Relaxed structures from a DFT study of F on O's site next to interstitial H in HfZrO4 (Pc)

They can include metastable forms and reference structures, such as a clean host or a free molecule. Learned potentials proposed many of the starting structures, and made any amorphous part.

A periodic cell (FHHf24O95Zr24, charge +2), relaxed in HSE06:
145
Lattice="-5.2703 -10.0914 5.0721 -5.2277 5.0457 -10.1443 5.2845 -5.0457 -10.1443" pbc="T T T"
Zr -0.102 -1.183 -17.751
O -1.385 -4.878 -16.476
O -1.342 0.16 -16.471
O -0.607 -2.21 -15.913
Hf 0.108 -3.981 -15.286
Hf -2.436 -6.247 -15.204
Hf -2.406 -1.183 -15.208
O -3.793 -0.183 -13.963
O -3.789 -5.226 -13.948
O -1.155 -4.864 -13.945
O -1.191 0.22 -13.942
O -4.512 -7.917 -13.403
O -1.89 -7.217 -13.399
O -4.508 -2.862 -13.415
F 0.693 -2.847 -13.391
O -1.847 -2.176 -13.409
Zr -2.749 -8.903 -12.682
Zr -5.383 -6.227 -12.674
Zr -0.117 -6.236 -12.655
Zr -2.76 -3.86 -12.674
Zr -2.78 1.203 -12.679
Zr 2.595 -3.897 -12.608
Zr -0.187 -1.052 -12.624
O -3.963 -10.317 -11.383
O -1.34 -9.853 -11.401
O -4.006 -5.238 -11.408
O 1.265 -5.218 -11.415
O -1.375 -4.85 -11.408
O 3.893 -4.877 -11.386
O -4.012 -0.182 -11.419
O -1.385 0.191 -11.407
O -3.312 -7.922 -10.853
O -5.952 -7.243 -10.866
O -0.679 -7.211 -10.858
O -3.329 -2.866 -10.878
O 1.915 -2.838 -10.904
O -5.953 -2.191 -10.868
O -0.695 -2.186 -10.89
O -3.322 2.178 -10.84
Hf -2.435 -1.209 -10.157
Hf -2.381 -11.117 -10.102
Hf -5.051 -8.907 -10.142
Hf 0.224 -8.898 -10.143
Hf -2.428 -6.215 -10.142
Hf 2.834 -6.238 -10.116
Hf -5.067 -3.883 -10.148
Hf 0.199 -3.87 -10.139
Hf -5.071 1.164 -10.148
O -1.193 -9.891 -8.867
O -3.812 -5.231 -8.881
O 1.45 -5.215 -8.882
O -6.439 -4.863 -8.876
O -1.183 -4.86 -8.88
O 4.078 -4.868 -8.87
O -3.821 -0.213 -8.917
O -6.443 0.177 -8.871
O -1.19 0.174 -8.883
O -3.838 -10.281 -8.838
O -1.959 -12.273 -8.343
O -4.546 -7.917 -8.33
O 0.731 -7.905 -8.338
O -7.177 -7.205 -8.321
O -1.911 -7.213 -8.33
O 3.363 -7.228 -8.322
O -4.536 -2.881 -8.347
O 0.726 -2.857 -8.344
O -7.174 -2.18 -8.334
O -1.909 -2.174 -8.342
O -4.521 2.147 -8.288
Zr -2.752 1.121 -7.728
Zr -0.148 -11.283 -7.588
Zr -2.776 -8.873 -7.567
Zr 2.469 -8.914 -7.611
Zr -5.397 -6.22 -7.601
Zr -0.139 -6.22 -7.603
Zr -8.02 -3.874 -7.6
Zr -2.768 -3.87 -7.61
Zr 2.499 -3.868 -7.596
Zr -5.408 -1.221 -7.623
Zr -0.131 -1.194 -7.593
O -4.037 -0.165 -6.372
O 1.22 -10.282 -6.332
O -4.041 -10.247 -6.303
O -1.407 -9.915 -6.326
O -9.273 -5.236 -6.325
O -4.016 -5.224 -6.333
O 1.246 -5.235 -6.338
O -6.646 -4.854 -6.326
O -1.382 -4.847 -6.333
O -1.444 0.234 -6.309
O -0.726 -12.306 -5.81
O -3.336 -7.886 -5.778
O 1.945 -7.912 -5.789
O -5.964 -7.227 -5.786
O -0.705 -7.233 -5.801
O -8.593 -2.867 -5.783
O 1.918 -2.858 -5.798
O -3.341 -2.848 -5.804
O -5.962 -2.18 -5.79
O -0.709 -2.168 -5.786
O -3.274 2.143 -5.662
H -2.552 1.583 -5.343
Hf 0.195 -13.967 -5.054
Hf -2.449 -11.262 -5.058
Hf 0.185 -8.912 -5.066
Hf -7.694 -6.22 -5.066
Hf -2.433 -6.202 -5.064
Hf -5.07 -3.873 -5.07
Hf 0.191 -3.878 -5.08
Hf -2.446 -1.199 -5.053
Hf -5.061 -8.882 -5.037
O -3.82 -10.264 -3.79
O -1.189 -9.912 -3.803
O -9.082 -5.236 -3.793
O -3.826 -5.217 -3.803
O -6.453 -4.869 -3.796
O -1.195 -4.854 -3.804
O -3.811 -0.071 -3.827
O -1.179 0.192 -3.793
O -1.917 -12.276 -3.273
O -7.179 -7.235 -3.253
O -1.921 -7.219 -3.267
O 0.699 -2.872 -3.267
O -4.534 -2.841 -3.28
O -1.93 -2.154 -3.252
O -4.554 -7.91 -3.242
Zr -2.773 -8.905 -2.523
Zr -5.408 -6.223 -2.518
Zr -0.154 -6.23 -2.532
Zr -2.775 -3.867 -2.534
Zr -0.135 -1.189 -2.528
O -4.048 -10.271 -1.253
O -1.412 -9.914 -1.258
O -4.026 -5.227 -1.262
O -1.405 -4.855 -1.258
O -3.355 -7.895 -0.718
O -6.01 -7.211 -0.685
O -3.345 -2.855 -0.722
O -0.714 -2.188 -0.71
Hf -2.459 -11.269 0.007
Hf -5.058 -8.902 0.012
Hf -2.455 -6.215 0.002
O -3.836 -10.269 1.27
O -3.851 -5.227 1.265
O -4.571 -7.915 1.822

A periodic cell (FHHf24O95Zr24), relaxed in HSE06:
145
Lattice="-5.2703 -10.0914 5.0721 -5.2277 5.0457 -10.1443 5.2845 -5.0457 -10.1443" pbc="T T T"
Zr -0.103 -1.186 -17.74
O -1.366 -4.877 -16.51
O -1.367 0.188 -16.464
O -0.711 -2.216 -15.99
Hf 0.182 -3.929 -15.356
Hf -2.416 -6.23 -15.215
Hf -2.407 -1.178 -15.22
O -1.156 -4.82 -13.984
O -3.789 -0.186 -13.952
O -3.785 -5.228 -13.949
F 0.798 -2.525 -13.861
O -1.174 0.194 -13.933
O -4.512 -7.917 -13.399
O -1.882 -7.204 -13.413
O -4.5 -2.864 -13.409
O -1.833 -2.181 -13.386
Zr -2.738 -8.898 -12.663
Zr -5.37 -6.233 -12.663
Zr -0.115 -6.176 -12.675
Zr -2.752 -3.867 -12.681
Zr -2.775 1.205 -12.682
Zr 2.474 -3.895 -12.553
Zr -0.188 -1.095 -12.601
H 0.473 -3.652 -12.18
O -4.018 -10.282 -11.382
O -1.406 -9.933 -11.387
O -4.005 -5.224 -11.405
O -1.397 -4.9 -11.413
O 3.898 -4.86 -11.396
O -4.004 -0.185 -11.411
O -1.376 0.207 -11.41
O 1.357 -5.454 -11.34
O -3.327 -7.9 -10.868
O -0.695 -7.26 -10.879
O -3.308 -2.861 -10.866
O -5.947 -2.194 -10.866
O -3.317 2.189 -10.868
O -5.94 -7.221 -10.843
O -0.686 -2.12 -10.804
O 2.038 -2.907 -10.736
Hf 0.239 -3.885 -10.237
Hf -2.468 -11.296 -10.119
Hf -5.05 -8.907 -10.13
Hf 0.187 -8.932 -10.133
Hf 2.85 -6.269 -10.118
Hf -2.422 -6.227 -10.135
Hf -5.056 -3.879 -10.146
Hf -2.436 -1.18 -10.124
Hf -5.058 1.166 -10.149
O -3.806 -10.215 -8.852
O -1.188 -9.942 -8.864
O -3.807 -5.23 -8.877
O 1.447 -5.229 -8.868
O -6.438 -4.86 -8.875
O -1.175 -4.856 -8.905
O 4.086 -4.876 -8.87
O -3.82 -0.185 -8.888
O -6.446 0.171 -8.895
O -1.173 0.18 -8.88
O -4.542 2.172 -8.358
O -1.977 -12.296 -8.282
O -4.537 -7.899 -8.318
O 0.708 -7.924 -8.326
O -7.171 -7.211 -8.327
O -1.9 -7.222 -8.338
O 3.348 -7.234 -8.313
O -4.535 -2.882 -8.345
O 0.718 -2.864 -8.337
O -7.175 -2.185 -8.342
O -1.931 -2.159 -8.311
Zr -0.152 -11.291 -7.589
Zr -2.755 -8.898 -7.59
Zr 2.467 -8.915 -7.618
Zr -5.392 -6.216 -7.598
Zr -0.131 -6.206 -7.623
Zr -8.027 -3.872 -7.602
Zr -2.756 -3.866 -7.608
Zr 2.477 -3.864 -7.615
Zr -5.407 -1.213 -7.638
Zr -0.135 -1.199 -7.603
Zr -2.756 1.179 -7.63
O -4.023 -0.222 -6.364
O -4.015 -10.288 -6.305
O 1.232 -10.279 -6.334
O -1.39 -9.901 -6.318
O -9.275 -5.235 -6.324
O -4.014 -5.225 -6.328
O 1.242 -5.237 -6.331
O -6.647 -4.853 -6.325
O -1.383 -4.858 -6.344
O -1.404 0.184 -6.329
O -3.348 2.18 -5.886
O -0.681 -12.266 -5.763
O -3.328 -7.901 -5.777
O 1.926 -7.911 -5.785
O -5.953 -7.225 -5.784
O -0.703 -7.227 -5.793
O -8.583 -2.862 -5.789
O -3.326 -2.858 -5.786
O 1.92 -2.859 -5.789
O -5.958 -2.183 -5.801
O -0.713 -2.183 -5.779
Hf 0.196 -13.965 -5.056
Hf 0.189 -8.909 -5.073
Hf -7.692 -6.216 -5.068
Hf -2.433 -6.211 -5.065
Hf -5.057 -3.858 -5.059
Hf 0.188 -3.873 -5.077
Hf -2.442 -1.165 -5.056
Hf -2.416 -11.249 -5.027
Hf -5.056 -8.895 -5.042
O -3.807 -10.255 -3.786
O -1.178 -9.907 -3.792
O -9.06 -5.22 -3.793
O -3.819 -5.213 -3.796
O -6.441 -4.854 -3.791
O -1.191 -4.861 -3.811
O -3.853 -0.056 -3.817
O -1.194 0.162 -3.801
O -7.17 -7.227 -3.282
O -1.918 -7.222 -3.262
O 0.696 -2.872 -3.267
O -4.537 -2.825 -3.264
O -1.909 -12.254 -3.223
O -4.55 -7.907 -3.247
O -1.94 -2.162 -3.249
Zr -2.778 -8.901 -2.509
Zr -5.424 -6.226 -2.516
Zr -0.152 -6.226 -2.534
Zr -2.785 -3.856 -2.515
Zr -0.153 -1.175 -2.535
O -4.041 -10.281 -1.252
O -1.407 -9.904 -1.253
O -4.053 -5.25 -1.26
O -1.405 -4.879 -1.276
O -3.358 -7.909 -0.708
O -6 -7.242 -0.694
O -3.309 -2.956 -0.653
O -0.715 -2.202 -0.737
Hf -2.457 -11.267 0.002
Hf -5.101 -8.928 0.01
Hf -2.466 -6.219 -0.004
O -3.837 -10.277 1.273
O -3.849 -5.25 1.273
O -4.587 -7.932 1.826

A periodic cell (FHHf24O95Zr24, charge -2), relaxed in HSE06:
145
Lattice="-5.2703 -10.0914 5.0721 -5.2277 5.0457 -10.1443 5.2845 -5.0457 -10.1443" pbc="T T T"
Zr -0.02 -1.156 -17.708
O -1.354 -4.864 -16.514
O -1.341 0.183 -16.482
O -0.703 -2.208 -15.992
Hf 0.189 -3.895 -15.253
Hf -2.405 -6.207 -15.239
O -3.091 -3.185 -15.247
Hf -2.442 -1.225 -15.199
O -1.165 -4.884 -13.971
O -1.176 0.167 -13.967
O -3.848 -5.347 -13.905
O -3.822 -0.218 -13.925
O -1.894 -7.226 -13.428
O 0.714 -2.867 -13.44
O -4.553 -7.975 -13.344
O -1.892 -2.104 -13.267
O -4.628 -2.963 -13.202
Zr -2.787 -3.858 -12.754
Zr -2.728 -8.876 -12.66
Zr -5.375 -6.219 -12.666
Zr -0.132 -6.234 -12.689
Zr 2.485 -3.841 -12.685
Zr -0.118 -1.187 -12.655
Zr -2.759 1.154 -12.678
O -3.995 -10.27 -11.387
O -1.383 -9.933 -11.426
O -3.984 -5.249 -11.384
O 1.228 -5.234 -11.393
O -1.381 -4.856 -11.444
O 3.826 -4.872 -11.402
O -4.013 -0.194 -11.395
O -1.37 0.2 -11.4
O -0.725 -7.267 -10.94
O 1.926 -2.844 -10.904
O -3.303 2.187 -10.872
O -3.301 -7.91 -10.818
O -5.947 -7.233 -10.839
O -3.287 -2.876 -10.833
O -5.963 -2.19 -10.829
O -0.651 -2.164 -10.806
Hf 0.246 -8.913 -10.188
Hf 2.75 -6.221 -10.2
Hf -5.028 -3.861 -10.152
Hf -5.062 1.166 -10.151
Hf -2.418 -11.266 -10.142
Hf -5.054 -8.905 -10.127
Hf -2.373 -6.189 -10.125
Hf 0.188 -3.88 -10.093
Hf -2.414 -1.19 -10.141
O -6.32 0.059 -8.964
O -3.804 -10.279 -8.875
O -1.171 -9.88 -8.9
O -3.803 -5.266 -8.865
O 1.538 -5.156 -8.865
O 4.113 -5.009 -8.876
O -6.426 -4.861 -8.873
O -1.205 -4.838 -8.906
O -3.753 -0.161 -8.876
O -1.16 0.194 -8.876
O 0.964 -7.7 -8.738
F 3.501 -7.428 -8.541
O -1.91 -12.255 -8.346
O -4.524 -7.925 -8.312
O -7.157 -7.234 -8.321
O -1.796 -7.249 -8.256
O -4.524 -2.883 -8.344
O 0.732 -2.842 -8.326
O -7.191 -2.186 -8.302
O -1.904 -2.159 -8.313
O -4.527 2.193 -8.347
Zr -0.136 -11.245 -7.609
Zr -2.749 -8.914 -7.609
Zr -5.391 -6.223 -7.607
Zr -8.036 -3.854 -7.576
Zr -2.725 -3.898 -7.62
Zr 2.494 -3.857 -7.557
Zr -5.393 -1.18 -7.626
Zr -0.132 -1.169 -7.608
Zr -2.753 1.181 -7.613
Zr 0.027 -6.475 -7.384
Zr 2.191 -8.754 -7.304
H 2.131 -6.885 -6.886
O 1.254 -10.386 -6.276
O -4.016 -10.262 -6.323
O -1.409 -9.938 -6.338
O -9.31 -5.237 -6.305
O -4.028 -5.225 -6.342
O 1.198 -5.112 -6.26
O -6.663 -4.879 -6.34
O -1.406 -4.871 -6.318
O -4.016 -0.185 -6.341
O -1.394 0.203 -6.328
O -0.71 -12.307 -5.789
O -3.29 -7.904 -5.78
O -5.935 -7.223 -5.774
O -3.325 -2.857 -5.799
O 1.918 -2.814 -5.771
O -5.977 -2.202 -5.814
O -0.705 -2.164 -5.801
O -3.357 2.21 -5.815
O -8.585 -2.901 -5.741
O -0.639 -7.126 -5.489
Hf -2.444 -11.276 -5.063
Hf -5.054 -8.913 -5.066
Hf -7.694 -6.226 -5.069
Hf -2.454 -6.197 -5.052
Hf -5.073 -3.862 -5.095
Hf -2.445 -1.171 -5.083
Hf 0.174 -13.97 -5.033
Hf 0.198 -8.924 -5.038
Hf 0.146 -3.842 -5.047
O -3.821 -10.273 -3.795
O -1.24 -9.929 -3.795
O -9.034 -5.228 -3.777
O -3.848 -5.231 -3.814
O -6.438 -4.862 -3.815
O -1.218 -4.84 -3.795
O -3.825 -0.172 -3.811
O -1.198 0.193 -3.798
O -1.899 -12.315 -3.286
O -4.557 -7.923 -3.251
O -7.169 -7.221 -3.267
O -4.554 -2.859 -3.324
O -1.905 -2.177 -3.313
O -1.992 -7.176 -3.186
O 0.711 -2.87 -3.243
Zr -2.773 -3.87 -2.583
Zr -2.776 -8.9 -2.508
Zr -5.408 -6.225 -2.541
Zr -0.186 -6.244 -2.513
Zr -0.168 -1.186 -2.519
O -1.401 -9.918 -1.255
O -4.022 -5.241 -1.265
O -1.421 -4.856 -1.276
O -4.036 -10.261 -1.246
O -3.347 -2.823 -0.909
O -0.741 -2.198 -0.753
O -3.343 -7.905 -0.676
O -5.976 -7.236 -0.717
Hf -2.449 -11.251 0.027
Hf -5.075 -8.906 0.018
Hf -2.45 -6.188 0.052
O -3.836 -10.272 1.29
O -3.875 -5.187 1.311
O -4.58 -7.913 1.833

A periodic cell (FHHf24O95Zr24, charge +2), relaxed in DD-r2SCAN (20.5% exact exchange):
145
Lattice="-5.2573 -10.0683 5.0593 -5.2122 5.0342 -10.1186 5.2723 -5.0342 -10.1186" pbc="T T T"
Zr -0.098 -1.18 -17.707
O -1.37 -4.865 -16.436
O -1.328 0.163 -16.429
O -0.598 -2.2 -15.858
Hf -2.427 -6.231 -15.167
Hf 0.112 -3.972 -15.246
Hf -2.398 -1.179 -15.17
O -3.785 -5.222 -13.916
O -1.157 -4.845 -13.913
O -3.787 -0.191 -13.928
O -1.192 0.223 -13.91
O -4.507 -7.911 -13.359
O -1.89 -7.189 -13.354
O -4.501 -2.868 -13.37
O -1.845 -2.164 -13.366
F 0.689 -2.855 -13.349
Zr -2.739 -8.885 -12.651
Zr -5.366 -6.212 -12.643
Zr -0.113 -6.22 -12.624
Zr -2.749 -3.854 -12.642
Zr 2.589 -3.888 -12.577
Zr -0.18 -1.052 -12.595
Zr -2.768 1.197 -12.646
O -3.944 -10.296 -11.357
O -1.328 -9.83 -11.373
O -3.985 -5.231 -11.379
O 1.271 -5.21 -11.384
O 3.892 -4.863 -11.358
O -1.361 -4.837 -11.379
O -3.99 -0.187 -11.388
O -1.37 0.195 -11.378
O 1.913 -2.835 -10.865
O -0.688 -2.179 -10.852
O -3.297 -7.909 -10.812
O -5.931 -7.223 -10.826
O -0.672 -7.192 -10.817
O -3.314 -2.865 -10.837
O -5.932 -2.183 -10.827
O -3.307 2.166 -10.797
Hf -2.375 -11.091 -10.079
Hf -5.037 -8.89 -10.117
Hf 0.225 -8.881 -10.118
Hf -2.421 -6.2 -10.117
Hf 2.827 -6.221 -10.092
Hf -5.051 -3.877 -10.122
Hf 0.199 -3.865 -10.113
Hf -2.427 -1.203 -10.131
Hf -5.056 1.159 -10.121
O -3.808 -5.228 -8.862
O 1.44 -5.212 -8.862
O 4.061 -4.85 -8.851
O -6.429 -4.846 -8.857
O -1.186 -4.843 -8.86
O -3.817 -0.22 -8.894
O -6.432 0.183 -8.852
O -1.191 0.179 -8.866
O -3.834 -10.267 -8.822
O -1.196 -9.861 -8.848
O -1.961 -12.235 -8.313
O -4.541 -7.912 -8.298
O 0.721 -7.9 -8.306
O -7.164 -7.179 -8.29
O -1.913 -7.186 -8.299
O 3.346 -7.201 -8.29
O -4.531 -2.886 -8.315
O 0.717 -2.864 -8.312
O -7.161 -2.165 -8.302
O -1.91 -2.159 -8.311
O -4.517 2.13 -8.255
Zr -2.743 1.118 -7.706
Zr -0.145 -11.257 -7.571
Zr 2.465 -8.897 -7.593
Zr -5.38 -6.206 -7.582
Zr -0.136 -6.205 -7.584
Zr -7.997 -3.867 -7.582
Zr -2.758 -3.864 -7.592
Zr 2.495 -3.86 -7.577
Zr -5.39 -1.216 -7.603
Zr -0.129 -1.189 -7.575
Zr -2.765 -8.855 -7.549
O -4.015 -0.168 -6.352
O 1.226 -10.264 -6.316
O -4.019 -10.229 -6.289
O -1.393 -9.89 -6.31
O -9.24 -5.229 -6.309
O -3.996 -5.218 -6.317
O 1.252 -5.228 -6.321
O -6.619 -4.84 -6.311
O -1.369 -4.833 -6.317
O -1.428 0.234 -6.297
O -0.72 -12.276 -5.784
O -3.322 -7.874 -5.75
O 1.945 -7.9 -5.761
O -5.943 -7.207 -5.758
O -0.698 -7.214 -5.773
O -8.566 -2.866 -5.755
O 1.918 -2.856 -5.77
O -3.327 -2.847 -5.776
O -5.941 -2.171 -5.761
O -0.703 -2.16 -5.757
O -3.263 2.135 -5.636
H -2.541 1.583 -5.315
Hf 0.185 -8.895 -5.054
Hf -7.674 -6.204 -5.054
Hf -2.426 -6.187 -5.052
Hf -5.057 -3.868 -5.057
Hf 0.191 -3.872 -5.067
Hf 0.194 -13.938 -5.042
Hf -2.442 -11.235 -5.047
Hf -5.047 -8.867 -5.027
Hf -2.439 -1.194 -5.042
O -3.817 -10.249 -3.784
O -1.193 -9.882 -3.797
O -9.065 -5.232 -3.787
O -3.823 -5.215 -3.796
O -6.442 -4.851 -3.79
O -1.199 -4.837 -3.797
O -3.809 -0.08 -3.816
O -1.185 0.2 -3.789
O -1.92 -12.238 -3.255
O -4.53 -2.848 -3.26
O -4.55 -7.906 -3.224
O -7.169 -7.207 -3.232
O -1.923 -7.192 -3.248
O 0.689 -2.878 -3.246
O -1.934 -2.138 -3.233
Zr -2.764 -8.887 -2.519
Zr -5.392 -6.21 -2.513
Zr -0.152 -6.215 -2.526
Zr -2.766 -3.861 -2.528
Zr -0.135 -1.185 -2.524
O -1.399 -9.889 -1.256
O -4.007 -5.219 -1.258
O -1.393 -4.841 -1.255
O -4.027 -10.252 -1.25
O -3.343 -7.881 -0.704
O -5.992 -7.194 -0.67
O -3.332 -2.853 -0.707
O -0.708 -2.18 -0.695
Hf -2.453 -11.242 0.007
Hf -5.044 -8.886 0.01
Hf -2.449 -6.2 0.002
O -3.835 -10.254 1.264
O -3.849 -5.224 1.259
O -4.568 -7.91 1.827

A periodic cell (FHHf24O95Zr24), relaxed in DD-r2SCAN (20.5% exact exchange):
145
Lattice="-5.2573 -10.0683 5.0593 -5.2122 5.0342 -10.1186 5.2723 -5.0342 -10.1186" pbc="T T T"
Zr -0.1 -1.182 -17.699
O -1.354 -4.866 -16.471
O -1.353 0.192 -16.423
O -0.709 -2.212 -15.949
Hf 0.186 -3.921 -15.321
Hf -2.408 -6.214 -15.179
Hf -2.396 -1.174 -15.182
O -1.155 -4.803 -13.952
O -3.781 -5.225 -13.918
F 0.807 -2.512 -13.855
O -3.781 -0.194 -13.919
O -1.169 0.187 -13.9
O -4.507 -7.911 -13.354
O -1.886 -7.178 -13.37
O -4.493 -2.868 -13.365
O -1.826 -2.176 -13.342
Zr -2.743 -3.864 -12.65
Zr -2.76 1.197 -12.65
Zr -2.73 -8.88 -12.63
Zr -5.353 -6.218 -12.63
Zr -0.115 -6.169 -12.647
Zr -0.175 -1.111 -12.564
Zr 2.473 -3.882 -12.523
H 0.473 -3.577 -12.14
O -4.001 -10.263 -11.352
O -1.396 -9.908 -11.357
O -3.985 -5.216 -11.376
O -1.383 -4.883 -11.385
O 3.896 -4.845 -11.369
O -3.983 -0.188 -11.382
O -1.36 0.207 -11.382
O 1.352 -5.426 -11.323
O -3.314 -7.885 -10.828
O -5.918 -7.2 -10.8
O -0.689 -7.24 -10.841
O -3.292 -2.858 -10.826
O -5.926 -2.183 -10.824
O -3.302 2.178 -10.828
O 2.049 -2.913 -10.678
O -0.676 -2.102 -10.741
Hf 0.238 -3.871 -10.206
Hf -2.465 -11.269 -10.093
Hf -5.036 -8.891 -10.101
Hf 0.186 -8.914 -10.107
Hf -2.415 -6.209 -10.111
Hf 2.839 -6.249 -10.096
Hf -5.041 -3.872 -10.12
Hf -2.432 -1.173 -10.098
Hf -5.045 1.162 -10.126
O -3.804 -5.225 -8.858
O 1.435 -5.225 -8.852
O 4.067 -4.856 -8.852
O -6.428 -4.843 -8.855
O -1.179 -4.835 -8.886
O -3.821 -0.192 -8.869
O -6.437 0.179 -8.876
O -1.179 0.189 -8.861
O -3.797 -10.194 -8.831
O -1.189 -9.912 -8.845
O -4.531 -7.892 -8.284
O 0.698 -7.917 -8.296
O -7.157 -7.187 -8.298
O -1.901 -7.194 -8.308
O 3.33 -7.204 -8.289
O -4.531 -2.888 -8.313
O 0.706 -2.872 -8.297
O -7.164 -2.17 -8.312
O -1.937 -2.14 -8.274
O -4.538 2.156 -8.331
O -1.98 -12.252 -8.245
Zr -0.147 -11.262 -7.571
Zr -2.744 -8.879 -7.571
Zr 2.464 -8.894 -7.601
Zr -5.376 -6.202 -7.58
Zr -0.129 -6.19 -7.604
Zr -8.005 -3.865 -7.584
Zr -2.746 -3.859 -7.589
Zr 2.473 -3.857 -7.598
Zr -5.392 -1.209 -7.621
Zr -0.135 -1.193 -7.585
Zr -2.747 1.175 -7.616
O -3.99 -10.275 -6.288
O 1.239 -10.259 -6.318
O -1.375 -9.875 -6.302
O -9.242 -5.227 -6.309
O -3.994 -5.219 -6.312
O 1.249 -5.23 -6.315
O -6.621 -4.839 -6.309
O -1.37 -4.843 -6.327
O -4.003 -0.227 -6.348
O -1.391 0.187 -6.314
O -3.332 2.171 -5.872
O 1.925 -7.898 -5.757
O -5.934 -7.206 -5.758
O -0.698 -7.207 -5.766
O -8.556 -2.86 -5.763
O -3.313 -2.856 -5.756
O 1.92 -2.858 -5.76
O -5.939 -2.176 -5.774
O -0.672 -12.233 -5.735
O -3.315 -7.889 -5.748
O -0.707 -2.172 -5.747
Hf 0.189 -8.892 -5.061
Hf -7.671 -6.201 -5.056
Hf -2.427 -6.195 -5.053
Hf 0.189 -3.865 -5.064
Hf 0.195 -13.935 -5.044
Hf -2.408 -11.222 -5.014
Hf -5.043 -8.88 -5.032
Hf -5.045 -3.854 -5.049
Hf -2.437 -1.158 -5.044
O -3.807 -10.241 -3.78
O -1.182 -9.876 -3.785
O -9.045 -5.215 -3.787
O -3.817 -5.21 -3.79
O -6.431 -4.835 -3.784
O -1.195 -4.842 -3.805
O -3.85 -0.054 -3.808
O -1.202 0.174 -3.793
O -7.158 -7.199 -3.265
O -1.914 -12.211 -3.197
O -4.547 -7.902 -3.229
O -1.92 -7.194 -3.243
O 0.686 -2.879 -3.247
O -4.533 -2.831 -3.249
O -1.946 -2.144 -3.23
Zr -2.77 -8.884 -2.505
Zr -5.409 -6.212 -2.51
Zr -0.15 -6.211 -2.529
Zr -2.777 -3.85 -2.511
Zr -0.152 -1.172 -2.53
O -4.035 -5.239 -1.257
O -1.395 -4.863 -1.272
O -4.023 -10.261 -1.249
O -1.395 -9.877 -1.249
O -3.346 -7.894 -0.695
O -5.982 -7.221 -0.676
O -0.711 -2.191 -0.723
O -3.302 -2.944 -0.644
Hf -2.451 -11.239 0.001
Hf -5.089 -8.909 0.009
Hf -2.461 -6.202 -0.006
O -3.836 -10.262 1.265
O -3.846 -5.244 1.265
O -4.584 -7.924 1.831
